Relaxed structures from a DFT study of CH4 adsorbed on chlorinated rutile TiO2(110), with 2.6 terminal Cl and 2.6 bridging Cl per nm²

They can include metastable forms and reference structures, such as a clean host or a free molecule. Learned potentials proposed many of the starting structures, and made any amorphous part.

A slab (CCl6H16O75Ti36), relaxed in r2SCAN+rVV10 with the first 54 atoms held:
134
Lattice="10.9719 0 0 3.3121 10.4601 0 0 0 28" pbc="T T F"
H 0.694 0.504 5
H 3.074 2.247 5
H 5.455 3.991 5
H 7.835 5.734 5
H 10.216 7.477 5
H 12.597 9.221 5
H 6.2 1.511 5.433
O 2.484 1.582 5.391
O 4.865 3.325 5.391
H 8.581 3.255 5.433
H 10.962 4.998 5.433
O 7.245 5.068 5.391
H 2.371 6.741 5.433
O 9.626 6.812 5.391
H 4.751 8.485 5.433
O 12.007 8.555 5.391
H 7.132 10.228 5.433
O 3.415 10.299 5.391
O 6.676 0.872 6.001
O 9.057 2.615 6.001
O 11.438 4.358 6.001
O 2.846 6.102 6.001
O 5.227 7.845 6.001
O 7.608 9.588 6.001
Ti 0 0 7.27
Ti 5.486 0 7.27
O 9.032 0.152 7.27
O 4.321 1.591 7.27
Ti 2.381 1.743 7.27
Ti 7.867 1.743 7.27
O 11.413 1.895 7.27
O 6.701 3.335 7.27
Ti 4.761 3.487 7.27
Ti 10.247 3.487 7.27
O 2.821 3.639 7.27
O 9.082 5.078 7.27
Ti 1.656 5.23 7.27
Ti 7.142 5.23 7.27
O 5.202 5.382 7.27
O 11.463 6.821 7.27
Ti 4.037 6.973 7.27
Ti 9.523 6.973 7.27
O 7.583 7.125 7.27
O 2.871 8.565 7.27
Ti 6.417 8.717 7.27
Ti 11.903 8.717 7.27
O 9.963 8.869 7.27
O 5.252 10.308 7.27
O 6.676 0.872 8.538
O 9.057 2.615 8.538
O 11.438 4.358 8.538
O 2.846 6.102 8.538
O 5.227 7.845 8.538
O 7.608 9.588 8.538
O 0.03 0.001 9.267
O 2.417 1.744 9.3
O 4.763 3.457 9.296
O 7.164 5.218 9.277
O 9.547 6.97 9.288
O 11.909 8.703 9.277
Ti 5.91 4.311 10.445
Ti 13.11 9.574 10.362
O 8.629 0.709 10.53
Ti 1.295 0.928 10.492
O 10.999 2.453 10.538
O 7.138 2.751 10.545
O 2.418 4.204 10.544
O 9.504 4.489 10.542
O 4.801 5.947 10.527
Ti 8.36 6.119 10.486
O 11.895 6.248 10.534
O 7.181 7.688 10.532
O 3.298 7.993 10.53
O 9.566 9.437 10.545
Ti 7.61 9.592 10.531
O 5.688 9.732 10.54
Ti 6.699 0.848 10.572
O 4.766 1.009 10.573
Ti 9.071 2.622 10.551
Ti 11.464 4.346 10.596
Ti 2.858 6.097 10.556
Ti 5.236 7.832 10.65
Ti 10.668 7.779 10.611
Ti 3.603 2.622 10.732
O 2.383 1.722 11.844
O 4.803 3.502 11.836
O 7.167 5.218 11.776
O 9.533 6.96 11.815
O 11.926 8.721 11.813
O 14.277 10.443 11.772
O 11.462 4.366 12.502
O 2.853 6.104 12.498
O 5.233 7.839 12.542
O 7.613 9.566 12.508
O 6.718 0.87 12.582
O 9.063 2.59 12.568
Ti 7.164 5.227 13.547
Ti 3.329 10.453 13.539
Ti 11.902 8.723 13.615
Ti 7.89 1.756 13.694
O 11.409 1.861 13.818
O 6.752 3.347 13.85
O 9.083 5.076 13.841
O 5.264 5.397 13.796
Ti 3.943 6.898 13.809
O 7.582 7.085 13.838
Ti 6.477 8.735 13.818
O 5.218 10.273 13.816
O 9.06 0.138 13.879
O 4.34 1.6 13.871
O 2.854 3.598 13.864
Ti 10.398 3.579 13.859
O 11.477 6.863 13.893
O 2.872 8.583 13.858
O 9.997 8.862 13.86
Ti 8.69 10.401 13.884
Ti 2.377 1.724 14.041
Ti 4.784 3.512 14.029
Ti 1.698 5.228 13.96
Ti 9.54 6.96 14.071
O 11.477 4.366 15.033
O 2.884 6.085 15.018
O 7.586 9.563 14.999
Cl 9.121 2.638 15.649
Cl 6.657 0.815 15.657
Cl 5.238 7.826 15.665
H 11.607 9.143 16.076
Cl 2.248 1.597 16.245
Cl 4.881 3.691 16.235
Cl 9.454 6.942 16.28
H 12.807 7.806 16.331
C 12.437 8.766 16.683
H 13.242 9.5 16.695
H 12.035 8.643 17.687

A slab (CCl6H16O75Ti36), relaxed in r2SCAN+rVV10 with the first 54 atoms held:
134
Lattice="10.9719 0 0 3.3121 10.4601 0 0 0 28" pbc="T T F"
H 0.694 0.504 5
H 3.074 2.247 5
H 5.455 3.991 5
H 7.835 5.734 5
H 10.216 7.477 5
H 12.597 9.221 5
H 6.2 1.511 5.433
O 2.484 1.582 5.391
O 4.865 3.325 5.391
H 8.581 3.255 5.433
H 10.962 4.998 5.433
O 7.245 5.068 5.391
H 2.371 6.741 5.433
O 9.626 6.812 5.391
H 4.751 8.485 5.433
O 12.007 8.555 5.391
H 7.132 10.228 5.433
O 3.415 10.299 5.391
O 6.676 0.872 6.001
O 9.057 2.615 6.001
O 11.438 4.358 6.001
O 2.846 6.102 6.001
O 5.227 7.845 6.001
O 7.608 9.588 6.001
Ti 0 0 7.27
Ti 5.486 0 7.27
O 9.032 0.152 7.27
O 4.321 1.591 7.27
Ti 2.381 1.743 7.27
Ti 7.867 1.743 7.27
O 11.413 1.895 7.27
O 6.701 3.335 7.27
Ti 4.761 3.487 7.27
Ti 10.247 3.487 7.27
O 2.821 3.639 7.27
O 9.082 5.078 7.27
Ti 1.656 5.23 7.27
Ti 7.142 5.23 7.27
O 5.202 5.382 7.27
O 11.463 6.821 7.27
Ti 4.037 6.973 7.27
Ti 9.523 6.973 7.27
O 7.583 7.125 7.27
O 2.871 8.565 7.27
Ti 6.417 8.717 7.27
Ti 11.903 8.717 7.27
O 9.963 8.869 7.27
O 5.252 10.308 7.27
O 6.676 0.872 8.538
O 9.057 2.615 8.538
O 11.438 4.358 8.538
O 2.846 6.102 8.538
O 5.227 7.845 8.538
O 7.608 9.588 8.538
O 0.03 0.001 9.267
O 2.417 1.744 9.3
O 4.763 3.457 9.296
O 7.164 5.218 9.277
O 9.547 6.97 9.288
O 11.909 8.703 9.278
Ti 5.91 4.31 10.444
Ti 13.11 9.574 10.363
O 8.629 0.709 10.53
Ti 1.296 0.928 10.492
O 10.999 2.452 10.538
O 7.138 2.751 10.545
O 2.418 4.204 10.544
O 9.504 4.489 10.542
O 4.801 5.947 10.527
Ti 8.36 6.119 10.486
O 11.895 6.248 10.534
O 7.181 7.688 10.532
O 3.298 7.993 10.53
O 9.566 9.437 10.545
Ti 7.61 9.592 10.531
O 5.688 9.732 10.54
Ti 6.699 0.848 10.571
O 4.766 1.009 10.573
Ti 9.071 2.622 10.551
Ti 11.464 4.346 10.596
Ti 2.858 6.097 10.556
Ti 5.236 7.832 10.65
Ti 10.669 7.779 10.611
Ti 3.603 2.622 10.732
O 2.383 1.721 11.844
O 4.803 3.502 11.836
O 7.167 5.217 11.776
O 9.533 6.961 11.815
O 11.927 8.721 11.814
O 14.277 10.443 11.772
O 11.462 4.366 12.502
O 2.854 6.104 12.498
O 5.232 7.839 12.542
O 7.613 9.566 12.508
O 6.718 0.87 12.582
O 9.063 2.59 12.568
Ti 7.165 5.227 13.547
Ti 3.329 10.453 13.539
Ti 11.902 8.723 13.616
Ti 7.89 1.756 13.694
O 11.409 1.861 13.817
O 6.752 3.347 13.85
O 9.083 5.076 13.842
O 5.265 5.397 13.796
Ti 3.943 6.898 13.809
O 7.582 7.086 13.838
Ti 6.478 8.734 13.818
O 5.218 10.273 13.815
O 9.06 0.138 13.88
O 4.341 1.6 13.871
O 2.854 3.598 13.864
Ti 10.398 3.579 13.859
O 11.478 6.863 13.892
O 2.872 8.583 13.859
O 9.997 8.862 13.86
Ti 8.69 10.402 13.883
Ti 2.377 1.724 14.041
Ti 4.784 3.513 14.029
Ti 1.699 5.227 13.96
Ti 9.541 6.961 14.07
O 11.477 4.365 15.033
O 2.884 6.084 15.018
O 7.586 9.563 14.999
Cl 9.12 2.638 15.649
Cl 6.657 0.814 15.656
Cl 5.239 7.826 15.665
H 11.614 9.157 16.082
Cl 2.248 1.596 16.245
Cl 4.881 3.691 16.235
Cl 9.453 6.943 16.279
H 12.796 7.802 16.323
C 12.437 8.762 16.686
H 13.251 9.486 16.709
H 12.031 8.631 17.687

A slab (CCl6H16O75Ti36), relaxed in r2SCAN+rVV10 with the first 54 atoms held:
134
Lattice="10.9719 0 0 3.3121 10.4601 0 0 0 28" pbc="T T F"
H 0.694 0.504 5
H 3.074 2.247 5
H 5.455 3.991 5
H 7.835 5.734 5
H 10.216 7.477 5
H 12.597 9.221 5
H 6.2 1.511 5.433
O 2.484 1.582 5.391
O 4.865 3.325 5.391
H 8.581 3.255 5.433
H 10.962 4.998 5.433
O 7.245 5.068 5.391
H 2.371 6.741 5.433
O 9.626 6.812 5.391
H 4.751 8.485 5.433
O 12.007 8.555 5.391
H 7.132 10.228 5.433
O 3.415 10.299 5.391
O 6.676 0.872 6.001
O 9.057 2.615 6.001
O 11.438 4.358 6.001
O 2.846 6.102 6.001
O 5.227 7.845 6.001
O 7.608 9.588 6.001
Ti 0 0 7.27
Ti 5.486 0 7.27
O 9.032 0.152 7.27
O 4.321 1.591 7.27
Ti 2.381 1.743 7.27
Ti 7.867 1.743 7.27
O 11.413 1.895 7.27
O 6.701 3.335 7.27
Ti 4.761 3.487 7.27
Ti 10.247 3.487 7.27
O 2.821 3.639 7.27
O 9.082 5.078 7.27
Ti 1.656 5.23 7.27
Ti 7.142 5.23 7.27
O 5.202 5.382 7.27
O 11.463 6.821 7.27
Ti 4.037 6.973 7.27
Ti 9.523 6.973 7.27
O 7.583 7.125 7.27
O 2.871 8.565 7.27
Ti 6.417 8.717 7.27
Ti 11.903 8.717 7.27
O 9.963 8.869 7.27
O 5.252 10.308 7.27
O 6.676 0.872 8.538
O 9.057 2.615 8.538
O 11.438 4.358 8.538
O 2.846 6.102 8.538
O 5.227 7.845 8.538
O 7.608 9.588 8.538
O 0.03 0.001 9.267
O 2.417 1.744 9.3
O 4.763 3.457 9.296
O 7.164 5.218 9.277
O 9.547 6.97 9.288
O 11.909 8.703 9.277
Ti 5.91 4.31 10.444
Ti 13.11 9.574 10.363
O 8.629 0.709 10.53
Ti 1.295 0.928 10.492
O 10.999 2.452 10.538
O 7.138 2.751 10.545
O 2.418 4.204 10.544
O 9.504 4.489 10.542
O 4.801 5.947 10.527
Ti 8.36 6.119 10.485
O 11.895 6.248 10.534
O 7.181 7.688 10.532
O 3.298 7.993 10.53
O 9.566 9.437 10.545
Ti 7.61 9.591 10.531
O 5.688 9.732 10.54
Ti 6.698 0.848 10.571
O 4.766 1.009 10.573
Ti 9.07 2.622 10.551
Ti 11.464 4.345 10.596
Ti 2.858 6.097 10.556
Ti 10.669 7.778 10.611
Ti 3.603 2.622 10.732
Ti 5.236 7.832 10.65
O 2.383 1.721 11.844
O 4.803 3.502 11.836
O 7.167 5.218 11.776
O 9.533 6.96 11.815
O 11.926 8.721 11.814
O 14.277 10.443 11.772
O 11.462 4.366 12.502
O 2.853 6.104 12.498
O 5.232 7.839 12.542
O 7.613 9.566 12.508
O 6.718 0.87 12.582
O 9.063 2.59 12.568
Ti 7.164 5.226 13.546
Ti 3.329 10.453 13.539
Ti 11.902 8.722 13.616
Ti 7.891 1.755 13.694
O 11.409 1.861 13.818
O 6.751 3.347 13.849
O 9.083 5.076 13.841
O 5.264 5.397 13.796
Ti 3.943 6.897 13.809
O 7.582 7.085 13.839
Ti 6.477 8.735 13.818
O 5.218 10.273 13.816
O 9.06 0.138 13.879
O 4.34 1.6 13.872
O 2.854 3.598 13.864
Ti 10.398 3.579 13.86
O 11.477 6.862 13.893
O 2.872 8.583 13.858
O 9.997 8.862 13.86
Ti 8.69 10.401 13.883
Ti 2.376 1.724 14.041
Ti 4.784 3.511 14.029
Ti 1.698 5.228 13.96
Ti 9.54 6.961 14.071
O 11.477 4.366 15.033
O 2.884 6.085 15.018
O 7.586 9.563 14.999
Cl 9.12 2.639 15.649
Cl 6.658 0.814 15.656
Cl 5.238 7.827 15.665
H 11.604 9.134 16.074
Cl 2.247 1.597 16.245
Cl 4.881 3.691 16.235
Cl 9.453 6.941 16.28
H 12.811 7.806 16.335
C 12.434 8.765 16.685
H 13.233 9.504 16.7
H 12.027 8.639 17.686

A slab (CCl6H16O75Ti36), relaxed in r2SCAN+rVV10 with the first 54 atoms held:
134
Lattice="10.9719 0 0 3.3121 10.4601 0 0 0 28" pbc="T T F"
H 0.694 0.504 5
H 3.074 2.247 5
H 5.455 3.991 5
H 7.835 5.734 5
H 10.216 7.477 5
H 12.597 9.221 5
H 6.2 1.511 5.433
O 2.484 1.582 5.391
O 4.865 3.325 5.391
H 8.581 3.255 5.433
H 10.962 4.998 5.433
O 7.245 5.068 5.391
H 2.371 6.741 5.433
O 9.626 6.812 5.391
H 4.751 8.485 5.433
O 12.007 8.555 5.391
H 7.132 10.228 5.433
O 3.415 10.299 5.391
O 6.676 0.872 6.001
O 9.057 2.615 6.001
O 11.438 4.358 6.001
O 2.846 6.102 6.001
O 5.227 7.845 6.001
O 7.608 9.588 6.001
Ti 0 0 7.27
Ti 5.486 0 7.27
O 9.032 0.152 7.27
O 4.321 1.591 7.27
Ti 2.381 1.743 7.27
Ti 7.867 1.743 7.27
O 11.413 1.895 7.27
O 6.701 3.335 7.27
Ti 4.761 3.487 7.27
Ti 10.247 3.487 7.27
O 2.821 3.639 7.27
O 9.082 5.078 7.27
Ti 1.656 5.23 7.27
Ti 7.142 5.23 7.27
O 5.202 5.382 7.27
O 11.463 6.821 7.27
Ti 4.037 6.973 7.27
Ti 9.523 6.973 7.27
O 7.583 7.125 7.27
O 2.871 8.565 7.27
Ti 6.417 8.717 7.27
Ti 11.903 8.717 7.27
O 9.963 8.869 7.27
O 5.252 10.308 7.27
O 6.676 0.872 8.538
O 9.057 2.615 8.538
O 11.438 4.358 8.538
O 2.846 6.102 8.538
O 5.227 7.845 8.538
O 7.608 9.588 8.538
O 0.03 0.001 9.267
O 2.416 1.744 9.3
O 4.763 3.457 9.296
O 7.164 5.218 9.277
O 9.547 6.97 9.288
O 11.909 8.703 9.277
Ti 5.91 4.311 10.445
Ti 13.109 9.574 10.362
O 8.629 0.709 10.53
Ti 1.295 0.928 10.492
O 10.999 2.452 10.538
O 7.138 2.751 10.545
O 2.418 4.204 10.544
O 9.504 4.489 10.542
O 4.801 5.947 10.527
Ti 8.359 6.119 10.485
O 11.895 6.248 10.534
O 7.181 7.688 10.532
O 3.298 7.993 10.53
O 9.566 9.437 10.545
Ti 7.61 9.591 10.531
O 5.688 9.732 10.54
Ti 6.698 0.848 10.571
O 4.766 1.009 10.573
Ti 9.07 2.623 10.551
Ti 11.464 4.345 10.596
Ti 2.858 6.097 10.555
Ti 10.669 7.778 10.611
Ti 3.603 2.622 10.732
Ti 5.236 7.832 10.65
O 2.383 1.721 11.844
O 4.803 3.501 11.836
O 7.167 5.217 11.776
O 9.533 6.96 11.815
O 11.926 8.721 11.814
O 14.276 10.443 11.772
O 11.462 4.366 12.502
O 2.853 6.104 12.498
O 5.232 7.839 12.542
O 7.613 9.566 12.508
O 6.718 0.87 12.582
O 9.063 2.589 12.568
Ti 7.164 5.226 13.547
Ti 3.329 10.453 13.539
Ti 11.902 8.722 13.615
Ti 7.891 1.755 13.694
O 11.409 1.861 13.818
O 6.751 3.346 13.85
O 9.082 5.075 13.841
O 5.264 5.397 13.796
Ti 3.943 6.897 13.809
O 7.582 7.085 13.838
Ti 6.478 8.735 13.818
O 5.218 10.273 13.816
O 9.06 0.138 13.88
O 4.34 1.6 13.871
O 2.854 3.598 13.864
Ti 10.397 3.579 13.86
O 11.477 6.862 13.893
O 2.872 8.583 13.858
O 9.996 8.861 13.859
Ti 8.69 10.401 13.883
Ti 2.376 1.724 14.041
Ti 4.784 3.511 14.029
Ti 1.698 5.227 13.96
Ti 9.54 6.961 14.07
O 11.477 4.366 15.033
O 2.883 6.085 15.018
O 7.586 9.563 14.999
Cl 9.12 2.639 15.649
Cl 6.657 0.814 15.656
Cl 5.237 7.827 15.665
H 11.609 9.136 16.072
Cl 2.248 1.597 16.245
Cl 4.881 3.691 16.235
Cl 9.453 6.941 16.279
H 12.805 7.8 16.341
C 12.434 8.762 16.687
H 13.239 9.495 16.703
H 12.023 8.643 17.687
